Relaxed structures: Pmc21 AlGaN2(010) [wurtzite (10-10)] on P42/mnm MnF2(100)

1 cell of AlGaN2(010) on 1 of MnF2(100), with [100] along [001]; the film is strained by +4.7% and −5.0% in the plane and −0.1% along its normal. The learned potential PET-MAD placed the film on the substrate, for up to three pairs of terminations. DFT then relaxed up to 6 Å on each side of the interface, with the rest of the substrate held and the rest of the film rigid, and the same atoms of each slab alone.

The strained slab of Pmc21 AlGaN2(010) [wurtzite (10-10)] alone (8 Al, 8 Ga and 16 N atoms), relaxed in r2SCAN+rVV10:
32
Lattice="3.2897 0 0 0 4.8354 0 0 0 33.6" pbc="T T F"
N 0.798 1.106 6.957
Ga 0.798 2.913 7.123
Al 2.443 0.637 7.681
N 2.443 3.611 7.78
N 2.443 1.169 9.551
Al 2.443 3.031 9.609
Ga 0.798 0.636 10.437
N 0.798 3.53 10.404
N 0.799 1.106 12.337
Ga 0.798 3.042 12.289
Al 2.444 0.613 13.172
N 2.443 3.576 13.195
N 2.443 1.16 14.971
Al 2.443 3.032 14.995
N 0.798 3.524 15.832
Ga 0.798 0.625 15.88
Ga 0.798 3.042 17.72
N 0.799 1.106 17.768
Al 2.444 0.613 18.603
N 2.443 3.576 18.627
N 2.443 1.16 20.402
Al 2.443 3.032 20.426
Ga 0.798 0.625 21.311
N 0.798 3.524 21.262
N 0.797 1.113 23.197
Ga 0.796 3.057 23.159
Al 2.442 0.611 23.984
N 2.441 3.582 24.052
N 2.44 1.179 25.82
Al 2.443 3.043 25.913
Ga 0.795 0.479 26.464
N 0.798 3.508 26.648
